Relaxed surfaces of Sc5SiTe5 (C2/m)

Miller indices refer to the conventional cell with roughly a = 12.8 Å, b = 5.7 Å, c = 8.1 Å, beta = 108.7°. A slab's termination, or an adsorbate's site, needn't be the most stable one. Unless it was free, the lattice is the bulk crystal's, which may come from another functional.

A (010) slab (20 Sc, 4 Si and 20 Te atoms), relaxed in PBEsol:
44
Lattice="8.0377 0 0 -3.9384 12.0913 0 0 0 23.4807" pbc="T T F"
Te -1.969 6.046 6.909
Te 2.022 2.057 7.247
Te 2.078 10.034 7.247
Te 6.096 2.123 7.272
Te -1.997 9.968 7.272
Sc 0.129 4.18 7.638
Sc 3.944 4.162 7.634
Si 2.05 6.046 7.576
Sc 0.156 7.929 7.634
Sc 3.971 7.912 7.638
Sc 0 0 7.746
Te 4.019 0 10.166
Sc 1.919 1.909 10.182
Sc 6.131 1.881 10.179
Sc -2.031 10.211 10.179
Sc 2.181 10.182 10.182
Si 0 0 10.357
Te 4.078 3.992 10.39
Te -0.06 4.089 10.414
Sc 2.05 6.046 10.352
Te 4.16 8.003 10.414
Te 0.021 8.1 10.39
Sc 0 0 13.128
Te 2.11 1.957 13.066
Te 6.009 2.054 13.09
Si 2.05 6.046 13.124
Te -1.91 10.037 13.09
Te 1.99 10.134 13.066
Sc 0.131 4.136 13.298
Sc 3.957 4.165 13.302
Te -1.969 6.046 13.314
Sc 0.143 7.926 13.302
Sc 3.968 7.955 13.298
Sc 2.05 6.046 15.735
Sc 1.921 1.866 15.843
Sc 6.144 1.883 15.847
Sc -2.044 10.208 15.847
Sc 2.178 10.225 15.843
Si 0 0 15.905
Te 3.991 3.923 16.209
Te 0.028 3.988 16.233
Te 4.071 8.103 16.233
Te 0.108 8.169 16.209
Te 4.019 0 16.572

A (20-1) slab (10 Sc, 2 Si and 10 Te atoms), relaxed in PBEsol with the first 11 atoms held:
22
Lattice="5.7205 0 0 2.8602 8.5092 0 0 0 23.6581" pbc="T T F"
Te 5.72 2.881 10.441
Sc 5.72 5.842 10.444
Sc 0 0 10.469
Si 2.86 0 10.469
Sc 2.86 2.667 10.494
Te 2.86 5.628 10.497
Sc 5.72 8.496 13.161
Te 5.72 0.079 13.34
Te 2.86 2.828 13.325
Te 5.72 5.577 13.309
Sc 2.86 5.67 13.489
Te 5.72 0.036 7.487
Te 2.86 2.83 7.51
Te 5.72 5.686 7.558
Sc 5.72 2.907 7.683
Sc 5.72 8.473 7.891
Sc 2.86 3.018 16.078
Sc 5.72 5.612 16.089
Sc 2.86 8.312 16.087
Si 2.86 5.665 16.187
Te 2.86 0.003 16.334
Te 5.72 2.781 16.731

A (001) slab (20 Sc, 4 Si and 20 Te atoms), relaxed in PBEsol:
44
Lattice="6.9951 0 0 -2.317 10.4408 0 0 0 30.1243" pbc="T T F"
Te 2.269 2.105 7.394
Te 5.784 0.447 8.59
Te 1.106 5.838 8.615
Sc 0.212 3.017 8.905
Sc 2.336 8.351 9.14
Te 4.696 4.229 9.792
Sc 3.372 1.637 9.864
Te -0.087 9.393 9.899
Sc -1.131 6.774 10.293
Sc 6.938 0.005 11.238
Sc 2.359 5.226 11.206
Si 1.205 2.594 11.274
Si 3.571 7.797 11.313
Sc 5.98 3.579 12.406
Te 4.628 1.062 12.523
Sc 1.333 8.81 12.485
Te 0.112 6.211 12.757
Sc 2.243 2.123 13.686
Sc 4.619 7.339 13.736
Te 3.545 4.677 13.758
Te -1.116 9.904 13.791
Te -0.054 3.077 15.043
Te 2.376 8.419 15.081
Te 3.439 1.592 16.334
Sc 4.699 4.158 16.389
Te -1.223 6.819 16.366
Sc 0.08 9.373 16.439
Te 2.211 5.285 17.367
Sc 0.99 2.686 17.639
Te -2.306 10.435 17.601
Sc 3.338 7.917 17.718
Si 5.747 3.699 18.812
Sc 4.697 1.051 18.886
Sc -0.036 6.27 18.918
Si 1.118 8.902 18.85
Sc 3.454 4.722 19.831
Te 2.41 2.103 20.225
Te 4.622 7.267 20.332
Sc -1.049 9.859 20.26
Sc -0.013 3.145 20.984
Sc 2.111 8.479 21.22
Te 5.851 0.608 21.535
Te 1.217 5.658 21.509
Te 0.054 9.391 22.731

A (203) slab (50 Sc, 10 Si and 50 Te atoms), relaxed in PBEsol:
110
Lattice="11.441 0 0 -2.8602 23.0263 0 0 0 25.4516" pbc="T T F"
Te 8.577 2.307 7.303
Te -2.789 22.477 7.548
Te 2.786 22.477 7.551
Te 0 19.591 7.915
Te 5.719 19.737 7.878
Sc 5.719 22.722 8.004
Sc -0.001 22.372 8.141
Te 0.002 14.039 8.298
Te 5.719 14.084 8.323
Sc 2.863 19.625 8.355
Sc 8.577 19.622 8.354
Si 2.864 16.966 8.508
Si 8.578 16.965 8.496
Sc -0.002 16.856 8.7
Sc 5.722 16.933 8.66
Sc 2.864 14.349 8.999
Sc 8.577 14.343 8.985
Te 8.58 11.417 9.146
Te 2.862 11.431 9.198
Sc 0.003 11.333 9.434
Sc 5.719 11.353 9.43
Te 0.051 8.549 9.52
Te 5.67 8.56 9.521
Te 2.86 5.566 9.839
Te 8.58 5.639 9.787
Sc 8.579 2.695 10.031
Te 0.053 2.876 10.08
Te 5.665 2.88 10.08
Sc 5.726 5.812 10.149
Sc -0.006 5.804 10.151
Sc -2.837 23.012 10.431
Sc 2.834 23.014 10.434
Sc 2.859 2.722 10.529
Si 2.859 0.004 10.627
Si 5.719 23.015 10.591
Sc 5.72 20.361 10.843
Sc -0.001 20.33 10.884
Sc 2.861 17.3 11.127
Sc 8.579 17.296 11.12
Te 2.862 20.198 11.124
Te 8.577 20.198 11.12
Te 0 17.373 11.429
Te 5.72 17.396 11.404
Te 8.578 14.529 11.734
Te 2.863 14.534 11.754
Te 8.581 8.855 12.139
Sc 8.581 11.735 12.132
Te 0.002 11.705 12.164
Sc 2.861 11.726 12.191
Te 5.719 11.706 12.163
Sc 0.011 8.703 12.393
Sc 5.71 8.705 12.393
Te 2.86 8.892 12.448
Si 0 6.025 12.726
Si 5.72 6.025 12.726
Sc 8.581 6.017 12.7
Sc 2.86 6.033 12.752
Te 8.581 3.157 13.003
Sc -0.011 3.346 13.059
Sc 5.731 3.344 13.059
Te -0.002 0.344 13.287
Sc 2.86 0.315 13.319
Te 5.722 0.344 13.289
Sc 8.58 0.324 13.261
Te 2.86 3.194 13.313
Te 0.002 20.546 13.718
Te 5.718 20.542 13.697
Te 2.861 17.68 14.047
Te 8.581 17.702 14.023
Te 0.004 14.878 14.331
Te 5.718 14.878 14.327
Sc 0.002 17.779 14.331
Sc 5.72 17.776 14.324
Sc 2.861 14.715 14.608
Sc 8.582 14.746 14.568
Si 8.582 12.045 14.825
Sc 8.582 9.327 14.923
Si 2.862 12.061 14.861
Sc -0.023 12.063 15.02
Sc 5.747 12.062 15.018
Sc 0.006 6.246 15.301
Sc 5.715 6.237 15.302
Te -0.053 9.173 15.371
Te 5.776 9.17 15.372
Sc 2.862 9.354 15.421
Te 8.581 6.484 15.612
Te 2.861 6.411 15.665
Te -0.051 3.5 15.931
Te 5.771 3.489 15.93
Sc -0.003 0.716 16.018
Sc 5.722 0.696 16.022
Te 2.861 0.633 16.305
Te 8.579 0.619 16.254
Sc 0.004 20.733 16.467
Sc 5.717 20.727 16.453
Sc 2.859 18.142 16.791
Sc 8.583 18.219 16.752
Si 5.717 18.109 16.944
Si 0.003 18.111 16.956
Sc 0.003 15.454 17.098
Sc 5.718 15.451 17.096
Te 2.862 20.991 17.129
Te 8.578 21.037 17.154
Sc 8.582 12.703 17.311
Sc 2.861 12.354 17.448
Te 8.58 15.485 17.536
Te 2.861 15.339 17.573
Te -0.071 12.599 17.903
Te 5.794 12.598 17.9
Te 2.864 9.742 18.149

A (40-3) slab (50 Sc, 10 Si and 50 Te atoms), relaxed in PBEsol:
110
Lattice="11.441 0 0 2.8602 20.6756 0 0 0 26.6513" pbc="T T F"
Te 8.593 2.048 7.34
Te 11.441 13.707 7.735
Te 5.719 13.755 7.742
Te 5.641 4.711 8.04
Te 11.533 4.672 8.107
Sc 2.861 14.041 8.13
Sc 8.578 14.039 8.131
Sc 8.593 4.505 8.49
Sc 2.866 4.818 8.661
Si 8.574 16.473 8.748
Te 8.585 7.381 8.847
Si 2.862 16.471 8.758
Sc 5.72 16.432 8.869
Sc 11.437 16.379 8.859
Te 2.858 7.575 8.973
Te 11.443 19.181 8.989
Te 5.715 19.294 8.952
Sc 5.732 7.344 9.231
Sc 11.431 7.323 9.254
Sc 2.851 18.952 9.592
Sc 8.586 18.958 9.567
Te 5.754 10.11 9.651
Te 11.412 10.096 9.658
Sc 8.578 1.277 9.981
Te 5.681 1.121 10.078
Te 11.473 1.113 10.126
Sc 2.859 1.188 10.42
Te 2.863 12.726 10.551
Te 8.582 12.73 10.552
Sc 5.722 12.743 10.689
Sc 11.444 12.732 10.688
Sc 5.7 3.871 10.866
Si 2.864 3.801 11.039
Si 8.587 3.802 11.009
Sc 11.47 3.851 10.961
Sc 2.856 15.602 11.306
Sc 8.573 15.602 11.303
Te 5.715 15.574 11.52
Te 11.435 15.562 11.517
Sc 8.585 6.396 11.61
Sc 2.864 6.426 11.684
Te 5.732 6.587 11.922
Te 11.438 6.579 11.952
Te 8.564 18.291 12.221
Te 2.867 18.285 12.252
Sc 5.727 9.531 12.43
Sc 11.44 9.529 12.436
Te 2.864 9.28 12.505
Te 8.583 9.263 12.499
Te 8.575 0.256 12.831
Te 2.853 0.203 13
Sc 5.726 0.336 13.015
Sc 11.419 0.341 13.076
Sc 2.861 12.039 13.329
Si 5.72 12.037 13.326
Sc 8.58 12.035 13.322
Si 11.441 12.037 13.326
Sc 2.855 3.063 13.636
Sc 8.603 3.058 13.576
Te 5.728 3.195 13.651
Te 11.447 3.143 13.82
Te 8.577 14.795 14.146
Sc 5.714 14.543 14.221
Sc 11.442 14.546 14.215
Te 2.857 14.811 14.152
Te 2.877 5.783 14.43
Te 8.574 5.789 14.4
Te 5.709 17.487 14.73
Te 11.444 17.495 14.699
Sc 8.577 17.648 14.967
Sc 2.855 17.679 15.042
Te 5.726 8.501 15.131
Te 11.447 8.512 15.134
Sc 2.868 8.473 15.349
Sc 8.585 8.472 15.346
Si 2.854 20.273 15.642
Si 8.577 20.273 15.613
Sc 11.412 20.223 15.69
Sc 5.741 20.203 15.785
Sc 5.719 11.331 15.962
Sc 11.438 11.343 15.963
Te 2.859 11.344 16.099
Te 8.578 11.349 16.1
Sc 5.721 2.211 16.231
Te 8.549 2.285 16.525
Te 2.899 2.277 16.573
Sc 11.444 2.122 16.671
Te 5.687 13.965 17
Te 11.469 13.979 16.994
Sc 2.855 5.116 17.084
Sc 8.59 5.122 17.059
Sc 5.709 16.73 17.421
Sc 11.451 16.751 17.398
Te 5.726 4.78 17.7
Te 11.439 4.893 17.662
Te 8.583 16.499 17.678
Sc 5.721 7.642 17.782
Sc 11.445 7.695 17.792
Te 2.856 16.694 17.804
Si 2.867 7.602 17.904
Si 8.579 7.603 17.893
Sc 8.575 19.256 17.991
Sc 2.848 19.569 18.161
Sc 2.863 10.035 18.52
Sc 8.58 10.033 18.521
Te 11.349 19.402 18.545
Te 5.8 19.363 18.611
Te 5.722 10.319 18.91
Te 11.441 10.368 18.916
Te 11.429 1.35 19.311

A (110) slab (20 Sc, 4 Si and 20 Te atoms), relaxed in PBEsol:
44
Lattice="8.0377 0 0 -3.9384 13.3762 0 0 0 25.2419" pbc="T T F"
Te 2.023 11.413 8.134
Sc 4.126 13.164 8.073
Te 0.038 4.59 8.157
Te 4.012 4.595 8.245
Te -1.906 11.349 8.199
Sc 1.967 3.011 9.442
Sc 6.095 3.043 9.427
Sc 0.176 9.639 9.408
Sc 3.959 9.673 9.391
Te -1.959 7.775 9.583
Te 4.035 1.069 9.752
Si 2.061 7.933 10.038
Si -0.006 1.242 10.175
Sc 0.151 6.132 10.625
Sc 3.956 6.152 10.621
Sc -2.022 12.839 10.8
Sc 2.184 12.786 10.803
Te 6.031 4.395 11.849
Te 0.008 10.973 11.815
Te 2.1 4.309 11.911
Te 4.178 10.889 11.889
Sc 2.05 9.098 12.571
Sc 0 2.483 12.671
Te -0.05 7.272 13.331
Te 2.041 0.608 13.427
Te 5.91 0.692 13.353
Te 4.056 7.186 13.393
Sc 0.134 12.118 14.442
Sc 3.965 12.171 14.438
Sc 1.898 5.449 14.617
Sc 6.132 5.429 14.621
Si 2.056 10.339 15.067
Si -0.011 3.648 15.204
Te -1.985 10.512 15.49
Te 4.009 3.806 15.659
Sc 1.874 1.941 15.834
Sc 3.993 8.538 15.815
Sc 0.083 8.57 15.8
Sc 6.128 1.908 15.851
Te 3.956 0.232 17.043
Te -1.963 6.986 16.997
Te 0.027 0.168 17.108
Te 2.012 6.991 17.084
Sc 2.023 11.793 17.169

A (130) slab (30 Sc, 6 Si and 30 Te atoms), relaxed in PBEsol with the first 25 atoms held:
66
Lattice="8.0377 0 0 -1.8887 18.361 0 0 0 25.8954" pbc="T T F"
Te 6.194 14.775 10.911
Te 2.092 14.877 10.895
Sc 4.099 12.835 11.217
Te 6.107 10.793 11.539
Te 2.004 10.895 11.523
Sc 0.155 8.717 11.866
Sc 3.952 8.743 11.862
Si 2.05 6.863 12.159
Te 6.069 6.863 12.159
Sc 0.147 4.983 12.455
Sc 3.944 5.009 12.451
Te 2.095 2.831 12.795
Te 6.03 2.933 12.779
Sc 0 0.891 13.101
Te 0.119 17.21 13.423
Te 4.054 17.312 13.407
Sc 6.002 15.161 13.746
Sc 2.205 15.134 13.75
Te 0.081 13.28 14.042
Si 4.099 13.28 14.042
Sc 2.197 11.4 14.339
Sc 5.994 11.426 14.335
Te 4.145 9.248 14.678
Te 0.042 9.35 14.662
Sc 2.05 7.309 14.984
Te 4.051 16.19 7.545
Te 0.148 16.13 7.599
Te 0.071 12.211 7.752
Sc 6.155 17.878 7.946
Sc 2.204 14.112 8.249
Sc 6.014 14.155 8.215
Si 4.113 12.324 8.462
Sc 2.191 10.491 8.792
Sc 6.004 10.484 8.81
Te 0.088 8.444 8.898
Te 4.098 8.361 8.875
Te 4.009 4.345 9.531
Te 0.01 4.422 9.469
Sc 2.051 6.477 9.609
Te 4.033 0.464 9.887
Sc 1.922 2.383 10.079
Sc 6.137 2.391 10.088
Si -0.002 0.481 10.341
Sc 4.226 16.918 10.507
Sc 0.035 16.951 10.517
Te 4.045 5.218 15.276
Te -0.037 5.322 15.256
Sc 6.143 3.145 15.812
Sc 1.905 3.171 15.832
Si 0.006 1.272 15.88
Sc -0.003 17.753 16.113
Sc 4.252 17.759 16.131
Te 4.007 1.303 16.355
Sc 4.09 13.68 16.586
Te 6.149 15.697 16.691
Te 2.141 15.795 16.662
Te 6.059 11.699 17.283
Te 2.055 11.775 17.323
Sc 0.151 9.645 17.403
Sc 3.967 9.644 17.425
Si 2.052 7.811 17.662
Sc 0.096 5.949 17.987
Sc 3.986 5.924 17.978
Te 6.074 4.035 18.509
Te 6.074 7.966 18.479
Te 2.021 4.004 18.613
